Relaxed crystal structures

Ba5Nb2O10 (Cmc21), relaxed in r2SCAN:
{"group": "Cmc2_1", "cell": {"a": 6.045, "b": 10.602, "c": 18.196}, "sites": [["Ba", "4a", 0, -0.0048, 0], ["Ba", "4a", 0, 0.0039, 0.2698], ["Ba", "4a", 0, 0.3111, 0.6572], ["Ba", "4a", 0, 0.3244, 0.8837], ["Ba", "4a", 0, 0.3476, 0.1123], ["Nb", "4a", 0, 0.3408, 0.4664], ["Nb", "4a", 0, 0.3357, 0.3053], ["O", "4a", 0, 0.071, 0.6358], ["O", "4a", 0, 0.1931, 0.397], ["O", "4a", 0, 0.477, 0.2432], ["O", "4a", 0, 0.5127, 0.503], ["O", "8b", 0.2218, 0.4071, 0.3807], ["O", "8b", 0.2289, 0.2373, 0.2602], ["O", "8b", 0.2398, 0.2848, 0.5247]]}

BaSr2AlO4F (I4/mcm), relaxed in r2SCAN:
{"group": "I4/mcm", "cell": {"a": 6.901, "c": 11.207}, "sites": [["Ba", "4a", 0, 0, 0.25], ["Sr", "8h", 0.1689, 0.6689, 0], ["Al", "4b", 0, 0.5, 0.25], ["F", "4c", 0, 0, 0], ["O", "16l", 0.1385, 0.6385, 0.6465]]}

Ba2Sr4AlSiO9F (I-4), relaxed in r2SCAN:
{"group": "I-4", "cell": {"a": 6.958, "c": 11.048}, "sites": [["Ba", "4e", 0, 0, 0.2449], ["Sr", "8g", 0.1711, 0.6818, 0.0025], ["Al", "2c", 0, 0.5, 0.25], ["Si", "2d", 0, 0.5, 0.75], ["O", "2a", 0, 0, 0], ["F", "2b", 0, 0, 0.5], ["O", "8g", 0.1228, 0.6368, 0.6567], ["O", "8g", 0.1267, 0.6479, 0.3533]]}
